Relaxed structures from a DFT study of C on O's site next to a vacancy of O in HfO2 (Pca21)

They can include metastable forms and reference structures, such as a clean host or a free molecule. Learned potentials proposed many of the starting structures, and made any amorphous part.

A periodic cell (CHf48O94), relaxed in HSE06:
143
Lattice="-5.245 -10.0681 5.0615 -5.245 5.0341 -10.1229 5.245 -5.0341 -10.1229" pbc="T T T"
Hf -0.34 -1.289 -17.631
O -1.458 -5.101 -16.472
O -1.361 0.279 -16.411
C -1.404 -2.502 -16.175
Hf 0.041 -3.842 -15.228
Hf -2.477 -6.253 -15.127
Hf -2.395 -0.991 -15.092
O -3.884 -5.229 -13.897
O -1.254 -4.846 -13.905
O -3.872 -0.126 -13.853
O -1.18 0.21 -13.902
O -4.449 -2.791 -13.521
O -4.533 -7.891 -13.363
O 0.672 -2.842 -13.423
O -1.913 -7.225 -13.348
O -1.934 -2.098 -13.263
Hf -0.16 -6.224 -12.652
Hf 2.42 -3.843 -12.7
Hf -2.791 -8.932 -12.64
Hf -5.412 -6.241 -12.612
Hf -2.789 -3.84 -12.647
Hf -0.167 -1.18 -12.612
Hf -2.816 1.218 -12.596
O -4.057 -10.288 -11.402
O -1.415 -9.882 -11.356
O -4.033 -5.205 -11.385
O 1.2 -5.193 -11.409
O -1.41 -4.843 -11.384
O 3.84 -4.787 -11.416
O -1.423 0.201 -11.375
O -4.068 -0.148 -11.349
O 1.903 -2.856 -10.876
O -3.35 -2.842 -10.864
O -5.956 -2.203 -10.884
O -3.32 -7.893 -10.843
O -5.934 -7.183 -10.806
O -0.681 -7.201 -10.81
O -0.696 -2.16 -10.807
O -3.344 2.199 -10.839
Hf 2.802 -6.175 -10.213
Hf -2.466 -11.245 -10.113
Hf -5.029 -8.881 -10.128
Hf 0.221 -8.883 -10.061
Hf -2.432 -6.21 -10.116
Hf -5.083 -3.87 -10.111
Hf 0.16 -3.862 -10.117
Hf -2.471 -1.158 -10.113
Hf -5.116 1.241 -10.095
O -3.819 -10.241 -8.853
O -3.818 -5.243 -8.856
O 1.421 -5.23 -8.87
O -6.452 -4.867 -8.85
O -1.205 -4.85 -8.855
O -1.214 0.193 -8.855
O -1.178 -9.866 -8.817
O 4.006 -4.876 -8.843
O -3.826 -0.184 -8.839
O -6.409 0.146 -8.828
O 3.458 -7.34 -8.688
O -7.127 -2.23 -8.36
O -4.493 2.222 -8.356
O -1.903 -12.214 -8.295
O -4.513 -7.889 -8.3
O -7.158 -7.206 -8.302
O -1.863 -7.223 -8.308
O -4.518 -2.904 -8.321
O 0.713 -2.87 -8.309
O -1.919 -2.182 -8.319
O 0.854 -7.869 -8.245
Hf -0.125 -11.205 -7.553
Hf -2.785 -8.891 -7.581
Hf 2.69 -8.836 -7.57
Hf -5.408 -6.214 -7.583
Hf -0.128 -6.222 -7.605
Hf -8.043 -3.863 -7.592
Hf -2.774 -3.879 -7.589
Hf 2.453 -3.867 -7.598
Hf -5.395 -1.241 -7.562
Hf -0.188 -1.176 -7.59
Hf -2.82 1.191 -7.585
O -4.041 -10.241 -6.312
O -1.452 -9.899 -6.291
O 1.22 -9.948 -6.28
O 1.268 -5.277 -6.294
O -9.289 -5.203 -6.347
O -4.004 -5.243 -6.324
O -6.661 -4.855 -6.319
O -1.372 -4.867 -6.321
O -4.072 -0.171 -6.325
O -1.44 0.189 -6.332
O -3.288 -7.897 -5.766
O -5.938 -7.21 -5.783
O -0.586 -7.231 -5.797
O -3.329 -2.865 -5.808
O 1.918 -2.874 -5.789
O -8.629 -2.797 -5.848
O -5.957 -2.259 -5.753
O -0.715 -2.171 -5.791
O -3.457 2.224 -5.796
O -0.672 -12.187 -5.734
Hf -2.483 -11.277 -5.05
Hf -2.42 -6.212 -5.051
Hf -5.056 -3.896 -5.051
Hf 0.171 -3.842 -5.051
Hf -2.489 -1.167 -5.071
Hf 0.165 -13.941 -5.038
Hf 0.01 -8.959 -4.959
Hf -5.078 -8.887 -5.045
Hf -7.699 -6.196 -5.041
O -9.023 -5.141 -3.854
O -3.845 -10.264 -3.784
O -3.794 -5.249 -3.782
O -6.423 -4.86 -3.774
O -1.202 -4.851 -3.782
O -3.866 -0.212 -3.793
O -1.247 0.214 -3.821
O -1.26 -9.92 -3.745
O -1.852 -7.265 -3.297
O -4.537 -2.877 -3.264
O 0.722 -2.804 -3.296
O -1.923 -2.168 -3.295
O -1.915 -12.265 -3.245
O -4.529 -7.889 -3.248
O -7.148 -7.206 -3.249
Hf -0.175 -1.14 -2.576
Hf -2.819 -8.896 -2.507
Hf -5.412 -6.208 -2.503
Hf -0.158 -6.191 -2.512
Hf -2.789 -3.844 -2.524
O -4.053 -10.252 -1.261
O -1.431 -9.887 -1.248
O -4.046 -5.207 -1.239
O -1.433 -4.857 -1.247
O -0.709 -2.169 -0.873
O -3.357 -2.826 -0.783
O -3.357 -7.872 -0.742
O -6 -7.229 -0.732
Hf -2.458 -11.252 0.016
Hf -5.09 -8.882 0.002
Hf -2.456 -6.217 0.024
O -3.835 -10.226 1.248
O -3.801 -5.246 1.299
O -4.547 -7.873 1.797

A periodic cell (CHf48O94, charge -2), relaxed in HSE06:
143
Lattice="-5.245 -10.0681 5.0615 -5.245 5.0341 -10.1229 5.245 -5.0341 -10.1229" pbc="T T T"
Hf -0.128 -1.123 -17.647
O -1.427 -4.89 -16.443
O -1.484 0.156 -16.44
O -0.776 -2.256 -15.916
Hf 0.176 -3.867 -15.182
Hf -2.454 -1.193 -15.177
Hf -2.455 -6.245 -15.142
O -3.833 -5.203 -13.919
O -1.214 -4.833 -13.907
O -3.83 -0.18 -13.911
O -1.188 0.158 -13.911
O -4.521 -7.858 -13.44
O -1.897 -7.198 -13.361
O -4.544 -2.849 -13.372
O 0.703 -2.849 -13.377
O -1.933 -2.17 -13.352
Hf -0.175 -1.179 -12.65
Hf -2.859 -8.975 -12.556
Hf -5.406 -6.23 -12.639
Hf -0.186 -6.223 -12.644
Hf -2.799 -3.857 -12.647
Hf 2.446 -3.858 -12.647
Hf -2.786 1.175 -12.648
O -1.298 -9.822 -11.383
O -4.049 -5.171 -11.393
O 1.214 -5.214 -11.381
O -1.407 -4.823 -11.38
O 3.842 -4.847 -11.394
O -4.026 -0.179 -11.377
O -1.407 0.195 -11.383
C -3.995 -10.289 -11.282
O -3.364 -7.753 -10.887
O -5.974 -7.196 -10.875
O -0.681 -7.17 -10.801
O 1.916 -2.869 -10.824
O -3.326 -2.845 -10.826
O -5.943 -2.158 -10.838
O -0.694 -2.156 -10.807
O -3.324 2.173 -10.843
Hf -2.488 -11.187 -10.122
Hf -5.035 -8.92 -10.102
Hf 0.183 -8.893 -10.123
Hf -2.445 -6.184 -10.115
Hf 2.804 -6.211 -10.102
Hf 0.173 -3.861 -10.112
Hf -5.082 -3.85 -10.117
Hf -2.45 -1.161 -10.106
Hf -5.068 1.193 -10.093
O -3.842 -5.217 -8.853
O -6.459 -4.856 -8.862
O 4.021 -4.82 -8.853
O -6.455 0.176 -8.853
O -1.205 0.188 -8.857
O -1.23 -9.866 -8.847
O 1.401 -5.228 -8.849
O -1.212 -4.815 -8.835
O -3.832 -0.183 -8.845
O -4.512 -7.911 -8.258
O 0.688 -7.906 -8.291
O -7.154 -7.215 -8.323
O -1.922 -7.182 -8.311
O 3.297 -7.232 -8.347
O -4.544 -2.866 -8.3
O 0.699 -2.866 -8.301
O -7.162 -2.187 -8.326
O -1.931 -2.163 -8.292
O -4.535 2.169 -8.29
O -1.947 -12.215 -8.22
Hf -0.185 -11.246 -7.585
Hf -2.782 -8.909 -7.623
Hf 2.456 -8.89 -7.574
Hf -5.41 -6.22 -7.591
Hf -0.179 -6.214 -7.585
Hf -8.045 -3.869 -7.606
Hf -2.797 -3.859 -7.577
Hf 2.454 -3.866 -7.585
Hf -5.426 -1.181 -7.58
Hf -0.173 -1.175 -7.596
Hf -2.8 1.198 -7.558
O -4.018 -10.258 -6.382
O -9.272 -5.226 -6.359
O 1.198 -10.263 -6.321
O -1.401 -9.876 -6.313
O -4.038 -5.23 -6.321
O 1.183 -5.22 -6.318
O -6.656 -4.85 -6.335
O -1.424 -4.849 -6.314
O -4.038 -0.224 -6.324
O -1.4 0.17 -6.332
O -0.699 -12.236 -5.769
O 1.888 -7.899 -5.782
O -5.949 -7.212 -5.792
O -0.711 -7.204 -5.77
O -8.572 -2.865 -5.82
O -3.327 -2.874 -5.763
O 1.903 -2.86 -5.777
O -5.949 -2.194 -5.777
O -0.71 -2.174 -5.78
O -3.324 -7.911 -5.74
O -3.29 2.076 -5.707
Hf 0.179 -13.935 -5.061
Hf -2.441 -11.249 -5.068
Hf -5.064 -8.895 -5.074
Hf 0.164 -8.906 -5.06
Hf -7.694 -6.202 -5.055
Hf -2.455 -6.224 -5.052
Hf 0.166 -3.857 -5.057
Hf -2.461 -1.171 -5.06
Hf -5.084 -3.873 -5.042
O -9.095 -5.216 -3.856
O -3.838 -10.261 -3.823
O -1.214 -9.884 -3.786
O -3.828 -5.225 -3.791
O -6.452 -4.882 -3.803
O -1.208 -4.847 -3.788
O -3.844 -0.208 -3.783
O -1.221 0.197 -3.804
O -7.152 -7.22 -3.263
O -1.913 -2.174 -3.256
O -1.93 -12.232 -3.247
O -4.537 -7.903 -3.249
O -1.915 -7.199 -3.231
O -4.535 -2.876 -3.239
O 0.709 -2.861 -3.246
Hf -2.793 -8.899 -2.539
Hf -5.414 -6.208 -2.516
Hf -0.161 -6.199 -2.52
Hf -2.786 -3.862 -2.526
Hf -0.172 -1.169 -2.538
O -4.029 -10.256 -1.287
O -1.415 -9.857 -1.262
O -3.988 -5.239 -1.264
O -1.394 -4.833 -1.257
O -3.321 -7.901 -0.72
O -5.949 -7.21 -0.737
O -3.326 -2.859 -0.729
O -0.698 -2.167 -0.728
Hf -2.439 -11.249 -0.016
Hf -5.08 -8.886 -0.015
Hf -2.449 -6.204 0
O -3.842 -10.26 1.244
O -3.835 -5.218 1.265
O -4.55 -7.896 1.794

A periodic cell (CHf48O94, charge -4), relaxed in HSE06:
143
Lattice="-5.245 -10.0681 5.0615 -5.245 5.0341 -10.1229 5.245 -5.0341 -10.1229" pbc="T T T"
Hf -0.285 -1.222 -17.66
O -1.388 -4.985 -16.472
O -1.353 0.333 -16.488
C -1.038 -2.362 -16.088
Hf -2.467 -6.169 -15.176
Hf 0.105 -3.854 -15.211
Hf -2.603 -1.37 -15.138
O -3.92 -5.353 -13.87
O -1.214 -4.885 -13.895
O -3.943 -0.181 -13.854
O -1.252 0.215 -13.912
O -1.919 -7.222 -13.361
O 0.669 -2.873 -13.361
O -4.573 -7.931 -13.315
O -4.633 -2.9 -13.225
O -1.991 -2.086 -13.183
Hf -2.819 -3.868 -12.72
Hf 2.429 -3.838 -12.661
Hf -0.206 -1.167 -12.668
Hf -2.807 1.15 -12.66
Hf -2.795 -8.896 -12.636
Hf -5.43 -6.21 -12.629
Hf -0.167 -6.224 -12.632
O -4.02 -10.294 -11.398
O -1.403 -9.899 -11.396
O -4.02 -5.227 -11.373
O 1.199 -5.201 -11.373
O -1.407 -4.854 -11.385
O 3.838 -4.824 -11.423
O -1.406 0.205 -11.375
O -4.044 -0.177 -11.346
O -3.307 2.178 -10.865
O -3.321 -7.916 -10.805
O -5.925 -7.163 -10.774
O -0.702 -7.233 -10.834
O -3.311 -2.875 -10.798
O 1.936 -2.859 -10.836
O -5.952 -2.182 -10.817
O -0.67 -2.153 -10.796
Hf 2.804 -6.201 -10.167
Hf -2.466 -11.239 -10.129
Hf -5.107 -8.932 -10.144
Hf 0.231 -8.927 -10.092
Hf -2.406 -6.22 -10.09
Hf -5.049 -3.858 -10.125
Hf 0.158 -3.869 -10.09
Hf -2.445 -1.186 -10.122
Hf -5.089 1.213 -10.085
O -3.866 -10.269 -8.87
O -1.251 -9.86 -8.869
O 3.996 -4.842 -8.893
O -6.335 0.063 -8.912
O -1.191 0.191 -8.854
O -3.817 -5.254 -8.846
O 1.439 -5.249 -8.829
O -1.189 -4.858 -8.839
O -6.44 -4.847 -8.844
O -3.777 -0.183 -8.838
O 3.436 -7.324 -8.593
O 0.794 -7.959 -8.355
O -4.453 2.226 -8.382
O -1.921 -12.224 -8.309
O -4.539 -7.908 -8.288
O -7.17 -7.199 -8.284
O -1.854 -7.223 -8.252
O -4.518 -2.898 -8.305
O 0.708 -2.852 -8.311
O -7.162 -2.211 -8.3
O -1.908 -2.174 -8.297
Hf -0.139 -11.184 -7.589
Hf -2.791 -8.9 -7.602
Hf -5.414 -6.223 -7.594
Hf -8.05 -3.852 -7.568
Hf -2.752 -3.895 -7.596
Hf 2.462 -3.863 -7.568
Hf -5.399 -1.204 -7.591
Hf -0.16 -1.167 -7.592
Hf -2.793 1.185 -7.587
Hf 0.001 -6.337 -7.456
Hf 2.582 -8.519 -7.159
O -4.035 -10.255 -6.334
O 1.242 -10.132 -6.328
O -1.413 -9.887 -6.345
O -9.29 -5.217 -6.329
O -4.029 -5.23 -6.335
O 1.194 -5.097 -6.268
O -6.669 -4.865 -6.32
O -1.411 -4.857 -6.304
O -4.019 -0.202 -6.332
O -1.402 0.202 -6.333
O -3.305 -7.903 -5.769
O -5.922 -7.199 -5.764
O -3.315 -2.872 -5.784
O -8.588 -2.83 -5.784
O 1.907 -2.8 -5.774
O -5.963 -2.222 -5.775
O -0.711 -2.148 -5.791
O -3.338 2.163 -5.765
O -0.675 -12.211 -5.743
O -0.677 -7.184 -5.654
Hf -2.432 -11.23 -5.063
Hf -5.066 -8.899 -5.062
Hf -2.456 -6.2 -5.055
Hf -5.078 -3.868 -5.072
Hf -2.47 -1.157 -5.072
Hf 0.171 -13.925 -5.032
Hf 0.264 -8.855 -4.972
Hf -7.707 -6.216 -5.048
Hf 0.147 -3.827 -5.033
O -3.831 -10.251 -3.798
O -1.242 -9.866 -3.778
O -9.021 -5.154 -3.838
O -3.844 -5.232 -3.809
O -6.432 -4.852 -3.794
O -1.254 -4.819 -3.787
O -3.819 -0.227 -3.757
O -1.226 0.202 -3.822
O -4.544 -2.868 -3.28
O 0.726 -2.823 -3.266
O -1.905 -2.171 -3.29
O -1.924 -12.229 -3.236
O -4.538 -7.9 -3.244
O -7.135 -7.206 -3.25
O -1.957 -7.169 -3.216
Hf -2.799 -3.852 -2.551
Hf -0.173 -1.148 -2.557
Hf -2.785 -8.883 -2.519
Hf -5.405 -6.2 -2.531
Hf -0.207 -6.182 -2.484
O -4.034 -10.231 -1.267
O -1.411 -9.871 -1.252
O -4.014 -5.208 -1.3
O -1.429 -4.829 -1.265
O -3.355 -2.827 -0.806
O -0.695 -2.172 -0.825
O -3.326 -7.884 -0.696
O -5.956 -7.205 -0.723
Hf -2.438 -11.234 0.022
Hf -5.067 -8.868 0.011
Hf -2.445 -6.176 0.062
O -3.943 -5.369 1.205
O -3.829 -10.241 1.262
O -4.577 -7.931 1.86

A periodic cell (CHf48O94), relaxed in DD-r2SCAN (21.2% exact exchange):
143
Lattice="-5.2256 -10.0338 5.043 -5.2256 5.0169 -10.086 5.2256 -5.0169 -10.086" pbc="T T T"
Hf -0.329 -1.277 -17.573
O -1.442 -5.082 -16.411
O -1.347 0.281 -16.352
C -1.392 -2.49 -16.11
Hf 0.045 -3.834 -15.172
Hf -2.466 -6.23 -15.072
Hf -2.386 -0.987 -15.038
O -1.253 -4.826 -13.854
O -3.873 -5.217 -13.844
O -3.863 -0.132 -13.804
O -1.181 0.216 -13.849
O -4.435 -2.789 -13.458
O 0.666 -2.839 -13.363
O -4.52 -7.874 -13.302
O -1.912 -7.195 -13.287
O -1.932 -2.083 -13.201
Hf 2.414 -3.832 -12.653
Hf -2.779 -8.906 -12.593
Hf -5.389 -6.22 -12.566
Hf -0.158 -6.204 -12.606
Hf -2.774 -3.83 -12.598
Hf -0.162 -1.173 -12.564
Hf -2.802 1.21 -12.551
O -4.032 -10.26 -11.355
O 1.205 -5.181 -11.37
O 3.836 -4.766 -11.375
O -1.398 -9.843 -11.313
O -4.007 -5.195 -11.343
O -1.395 -4.823 -11.342
O -4.042 -0.156 -11.308
O -1.406 0.206 -11.332
O -3.299 -7.875 -10.791
O -5.903 -7.153 -10.754
O -0.671 -7.171 -10.758
O 1.905 -2.855 -10.823
O -3.328 -2.842 -10.809
O -5.924 -2.19 -10.832
O -0.684 -2.147 -10.755
O -3.322 2.182 -10.788
Hf 2.794 -6.155 -10.177
Hf -2.453 -11.207 -10.074
Hf -5.009 -8.852 -10.087
Hf -2.422 -6.189 -10.079
Hf -5.062 -3.861 -10.072
Hf 0.162 -3.852 -10.08
Hf -2.459 -1.154 -10.076
Hf -5.095 1.233 -10.059
Hf 0.222 -8.857 -10.025
O -3.81 -10.213 -8.818
O -1.177 -9.829 -8.784
O -3.809 -5.233 -8.823
O 1.413 -5.219 -8.84
O 3.987 -4.854 -8.812
O -6.433 -4.847 -8.818
O -1.205 -4.83 -8.823
O -3.816 -0.192 -8.808
O -6.387 0.147 -8.797
O -1.214 0.197 -8.822
O 3.446 -7.313 -8.654
O -1.898 -12.167 -8.251
O -4.5 -7.87 -8.256
O -7.135 -7.175 -8.259
O -1.86 -7.193 -8.266
O -4.505 -2.905 -8.277
O 0.707 -2.868 -8.267
O -7.102 -2.219 -8.318
O -1.915 -2.168 -8.276
O -4.477 2.207 -8.317
O 0.85 -7.849 -8.204
Hf -2.771 -8.864 -7.551
Hf -5.385 -6.192 -7.554
Hf -0.124 -6.2 -7.577
Hf -8.009 -3.854 -7.564
Hf -2.761 -3.869 -7.561
Hf 2.446 -3.857 -7.569
Hf -0.184 -1.172 -7.562
Hf -2.804 1.182 -7.558
Hf -0.12 -11.166 -7.522
Hf 2.683 -8.806 -7.54
Hf -5.371 -1.237 -7.535
O -4.016 -10.213 -6.287
O -1.436 -9.862 -6.268
O 1.227 -9.922 -6.253
O 1.271 -5.261 -6.274
O -9.244 -5.194 -6.321
O -3.98 -5.233 -6.301
O -6.627 -4.835 -6.295
O -1.358 -4.846 -6.298
O -4.045 -0.177 -6.304
O -1.422 0.194 -6.308
O -0.577 -7.2 -5.764
O -3.308 -2.865 -5.774
O 1.919 -2.873 -5.755
O -8.589 -2.797 -5.815
O -0.704 -2.157 -5.757
O -3.431 2.206 -5.761
O -0.661 -12.14 -5.699
O -3.268 -7.879 -5.732
O -5.908 -7.178 -5.748
O -5.927 -2.246 -5.718
Hf -2.478 -1.162 -5.052
Hf 0.166 -13.897 -5.021
Hf -2.472 -11.238 -5.03
Hf -5.057 -8.859 -5.025
Hf -7.67 -6.175 -5.021
Hf -2.41 -6.19 -5.033
Hf -5.037 -3.886 -5.032
Hf 0.171 -3.832 -5.033
Hf 0.015 -8.93 -4.94
O -3.834 -10.236 -3.77
O -3.787 -5.239 -3.767
O -9.002 -5.139 -3.832
O -6.408 -4.839 -3.76
O -1.203 -4.83 -3.769
O -3.857 -0.217 -3.781
O -1.247 0.218 -3.808
O -1.258 -9.882 -3.732
O -1.848 -7.235 -3.274
O 0.717 -2.803 -3.273
O -1.92 -2.154 -3.271
O -1.911 -12.217 -3.22
O -4.516 -7.871 -3.222
O -7.123 -7.176 -3.225
O -4.525 -2.877 -3.241
Hf -0.171 -1.135 -2.567
Hf -2.805 -8.868 -2.496
Hf -5.389 -6.185 -2.494
Hf -0.156 -6.169 -2.502
Hf -2.776 -3.834 -2.515
O -4.027 -10.226 -1.256
O -1.415 -9.85 -1.244
O -4.02 -5.197 -1.233
O -1.418 -4.836 -1.242
O -0.696 -2.157 -0.862
O -3.337 -2.824 -0.773
O -3.334 -7.854 -0.727
O -5.967 -7.197 -0.716
Hf -2.447 -11.213 0.016
Hf -5.069 -8.855 0.002
Hf -2.443 -6.196 0.025
O -3.824 -10.197 1.244
O -3.789 -5.233 1.297
O -4.533 -7.854 1.803

A periodic cell (CHf48O94, charge -2), relaxed in DD-r2SCAN (21.2% exact exchange):
143
Lattice="-5.2256 -10.0338 5.043 -5.2256 5.0169 -10.086 5.2256 -5.0169 -10.086" pbc="T T T"
Hf -0.127 -1.118 -17.586
O -1.413 -4.868 -16.385
O -1.473 0.162 -16.381
O -0.77 -2.244 -15.85
Hf -2.447 -6.221 -15.09
Hf 0.174 -3.857 -15.129
Hf -2.446 -1.186 -15.124
O -3.825 -5.189 -13.87
O -1.217 -4.811 -13.859
O -3.823 -0.184 -13.863
O -1.19 0.163 -13.862
O -4.508 -7.836 -13.385
O -1.896 -7.166 -13.302
O -4.533 -2.846 -13.313
O 0.695 -2.846 -13.32
O -1.932 -2.154 -13.293
Hf -5.384 -6.206 -12.597
Hf -0.184 -6.199 -12.599
Hf -2.787 -3.845 -12.604
Hf 2.439 -3.847 -12.604
Hf -0.172 -1.172 -12.605
Hf -2.774 1.169 -12.605
Hf -2.845 -8.944 -12.516
O -4.026 -5.158 -11.353
O 3.836 -4.824 -11.356
O -1.288 -9.783 -11.345
O 1.219 -5.201 -11.342
O -1.393 -4.8 -11.342
O -4.003 -0.184 -11.339
O -1.393 0.2 -11.344
C -3.978 -10.257 -11.241
O -3.345 -7.732 -10.839
O -5.946 -7.165 -10.829
O -0.671 -7.137 -10.751
O 1.916 -2.866 -10.775
O -3.307 -2.843 -10.776
O -5.913 -2.142 -10.789
O -0.684 -2.141 -10.758
O -3.305 2.159 -10.794
Hf -2.478 -11.149 -10.083
Hf -5.017 -8.89 -10.067
Hf 0.183 -8.863 -10.087
Hf -2.436 -6.159 -10.08
Hf 2.794 -6.186 -10.068
Hf -5.063 -3.838 -10.083
Hf 0.173 -3.849 -10.077
Hf -2.441 -1.155 -10.072
Hf -5.049 1.188 -10.059
O -1.228 -9.828 -8.818
O -3.835 -5.204 -8.823
O 1.389 -5.215 -8.82
O -6.441 -4.833 -8.833
O -1.215 -4.792 -8.806
O 4 -4.796 -8.823
O -3.825 -0.188 -8.816
O -6.437 0.183 -8.823
O -1.209 0.194 -8.827
O -7.132 -7.184 -8.285
O -1.92 -7.151 -8.272
O 3.28 -7.198 -8.305
O -4.533 -2.863 -8.259
O 0.691 -2.863 -8.26
O -7.139 -2.172 -8.287
O -1.929 -2.148 -8.252
O -1.943 -12.167 -8.179
O -4.501 -7.889 -8.219
O 0.681 -7.886 -8.25
O -4.523 2.155 -8.25
Hf -0.18 -11.205 -7.559
Hf -2.771 -8.881 -7.597
Hf -5.389 -6.196 -7.566
Hf -0.178 -6.19 -7.56
Hf -8.013 -3.857 -7.581
Hf 2.446 -3.854 -7.559
Hf -2.785 -3.847 -7.551
Hf -5.404 -1.174 -7.556
Hf -0.171 -1.168 -7.571
Hf 2.449 -8.86 -7.547
Hf -2.787 1.191 -7.533
O -3.995 -10.229 -6.359
O 1.204 -10.234 -6.299
O -1.387 -9.837 -6.294
O -9.228 -5.215 -6.338
O -4.014 -5.217 -6.3
O 1.186 -5.208 -6.297
O -6.623 -4.827 -6.315
O -1.41 -4.826 -6.294
O -4.014 -0.228 -6.304
O -1.386 0.176 -6.311
O 1.887 -7.879 -5.751
O -5.92 -7.179 -5.761
O -8.533 -2.862 -5.791
O -0.689 -12.186 -5.738
O -3.305 -7.891 -5.708
O -0.702 -7.172 -5.739
O -3.308 -2.871 -5.732
O 1.901 -2.856 -5.746
O -5.921 -2.178 -5.746
O -0.701 -2.159 -5.749
O -3.269 2.061 -5.674
Hf -2.432 -11.208 -5.053
Hf -5.046 -8.865 -5.056
Hf 0.179 -13.889 -5.046
Hf 0.163 -8.876 -5.044
Hf -7.666 -6.178 -5.04
Hf -2.446 -6.2 -5.036
Hf -5.066 -3.861 -5.026
Hf 0.166 -3.846 -5.041
Hf -2.451 -1.165 -5.043
O -3.831 -10.232 -3.811
O -1.216 -9.844 -3.776
O -9.068 -5.204 -3.843
O -3.822 -5.213 -3.779
O -6.437 -4.858 -3.791
O -1.211 -4.824 -3.777
O -3.837 -0.214 -3.772
O -1.223 0.202 -3.792
O -1.928 -12.182 -3.226
O -4.526 -7.882 -3.226
O -7.129 -7.189 -3.243
O -1.913 -7.166 -3.209
O -4.524 -2.873 -3.217
O 0.701 -2.859 -3.224
O -1.911 -2.159 -3.234
Hf -2.781 -8.869 -2.532
Hf -5.394 -6.183 -2.508
Hf -0.159 -6.176 -2.513
Hf -2.774 -3.85 -2.518
Hf -0.17 -1.163 -2.531
O -4.005 -10.226 -1.284
O -1.401 -9.817 -1.261
O -3.966 -5.225 -1.261
O -1.38 -4.81 -1.255
O -3.302 -7.881 -0.707
O -5.92 -7.178 -0.725
O -3.306 -2.855 -0.716
O -0.688 -2.152 -0.716
Hf -2.43 -11.208 -0.019
Hf -5.061 -8.858 -0.017
Hf -2.439 -6.18 -0.002
O -3.835 -10.231 1.236
O -3.826 -5.205 1.259
O -4.537 -7.876 1.797

A periodic cell (CHf48O94, charge -4), relaxed in DD-r2SCAN (21.2% exact exchange):
143
Lattice="-5.2256 -10.0338 5.043 -5.2256 5.0169 -10.086 5.2256 -5.0169 -10.086" pbc="T T T"
Hf -0.286 -1.199 -17.603
O -1.274 0.407 -16.492
O -1.384 -4.967 -16.414
C -1.066 -2.331 -16.029
Hf 0.09 -3.831 -15.164
Hf -2.46 -6.159 -15.124
Hf -2.672 -1.473 -15.036
O -1.218 -4.868 -13.851
O -1.264 0.209 -13.878
O -3.917 -5.34 -13.829
O -3.947 -0.187 -13.807
O -4.562 -7.908 -13.267
O -1.922 -7.193 -13.303
O 0.65 -2.863 -13.311
O -4.633 -2.895 -13.16
O -1.999 -2.08 -13.089
Hf -2.817 -3.867 -12.669
Hf -2.79 -8.874 -12.594
Hf -5.415 -6.193 -12.583
Hf -0.169 -6.2 -12.593
Hf 2.413 -3.826 -12.625
Hf -0.209 -1.152 -12.628
Hf -2.798 1.139 -12.627
O -3.986 -10.276 -11.358
O -1.388 -9.856 -11.358
O 3.827 -4.8 -11.398
O -4 -5.217 -11.337
O 1.197 -5.185 -11.341
O -1.397 -4.832 -11.348
O -4.024 -0.184 -11.312
O -1.394 0.214 -11.342
O -3.306 -7.897 -10.76
O -0.699 -7.2 -10.788
O 1.931 -2.857 -10.79
O -5.928 -2.162 -10.76
O -3.293 2.161 -10.821
O -5.891 -7.111 -10.707
O -3.298 -2.88 -10.737
O -0.661 -2.133 -10.739
Hf -2.459 -11.198 -10.097
Hf -5.092 -8.904 -10.111
Hf 0.223 -8.898 -10.066
Hf -2.404 -6.197 -10.06
Hf 2.787 -6.176 -10.144
Hf 0.154 -3.855 -10.056
Hf -5.038 -3.849 -10.089
Hf -2.441 -1.18 -10.093
Hf -5.074 1.207 -10.055
O 3.967 -4.827 -8.888
O -6.331 0.082 -8.874
O -3.861 -10.237 -8.841
O -1.254 -9.823 -8.84
O -3.817 -5.243 -8.819
O 1.42 -5.24 -8.803
O -6.434 -4.822 -8.815
O -1.198 -4.838 -8.813
O -3.779 -0.19 -8.813
O -1.203 0.195 -8.829
O 3.406 -7.281 -8.558
O -1.923 -12.174 -8.268
O 0.777 -7.935 -8.328
O -4.517 -2.9 -8.259
O 0.694 -2.853 -8.268
O -7.147 -2.193 -8.261
O -1.915 -2.159 -8.258
O -4.45 2.213 -8.345
O -4.533 -7.89 -8.236
O -7.155 -7.168 -8.244
O -1.859 -7.189 -8.208
Hf -0.142 -11.147 -7.563
Hf -2.784 -8.872 -7.575
Hf -5.399 -6.201 -7.57
Hf -2.747 -3.884 -7.573
Hf -5.384 -1.197 -7.57
Hf -0.166 -1.164 -7.569
Hf -2.792 1.178 -7.564
Hf 2.455 -3.856 -7.544
Hf -8.022 -3.844 -7.549
Hf -0.008 -6.315 -7.437
Hf 2.568 -8.512 -7.163
O -4.014 -10.226 -6.316
O 1.246 -10.112 -6.305
O -1.399 -9.844 -6.323
O -9.252 -5.208 -6.313
O -4.006 -5.22 -6.317
O -6.641 -4.843 -6.302
O -1.392 -4.837 -6.291
O -4.007 -0.203 -6.315
O -1.395 0.205 -6.318
O 1.218 -5.113 -6.248
O -3.301 -2.872 -5.754
O -8.553 -2.834 -5.757
O -0.705 -2.138 -5.76
O -0.671 -12.162 -5.715
O -3.288 -7.887 -5.732
O -5.898 -7.164 -5.73
O 1.908 -2.807 -5.747
O -5.938 -2.209 -5.745
O -3.328 2.147 -5.734
O -0.667 -7.147 -5.612
Hf -5.064 -3.861 -5.059
Hf -2.467 -1.152 -5.059
Hf 0.164 -13.882 -5.025
Hf -2.428 -11.189 -5.048
Hf -5.053 -8.871 -5.047
Hf 0.26 -8.838 -4.959
Hf -7.687 -6.196 -5.035
Hf -2.449 -6.177 -5.04
Hf 0.154 -3.826 -5.028
O -3.832 -10.224 -3.789
O -1.25 -9.828 -3.767
O -3.845 -5.221 -3.8
O -9.008 -5.148 -3.825
O -6.426 -4.83 -3.785
O -1.263 -4.795 -3.781
O -3.821 -0.226 -3.755
O -1.234 0.208 -3.818
O -4.538 -2.867 -3.263
O 0.712 -2.823 -3.255
O -1.913 -2.152 -3.268
O -1.928 -12.18 -3.216
O -4.535 -7.884 -3.222
O -7.122 -7.174 -3.229
O -1.966 -7.134 -3.19
Hf -0.176 -1.145 -2.557
Hf -2.78 -8.856 -2.514
Hf -5.39 -6.178 -2.527
Hf -0.217 -6.159 -2.475
Hf -2.794 -3.84 -2.548
O -4.016 -10.205 -1.268
O -1.404 -9.829 -1.252
O -3.994 -5.201 -1.297
O -1.421 -4.805 -1.263
O -3.344 -2.825 -0.802
O -0.692 -2.159 -0.819
O -3.312 -7.865 -0.685
O -5.934 -7.175 -0.713
Hf -2.433 -11.195 0.017
Hf -5.053 -8.843 0.003
Hf -2.442 -6.152 0.058
O -3.93 -5.343 1.204
O -3.828 -10.212 1.25
O -4.569 -7.908 1.857
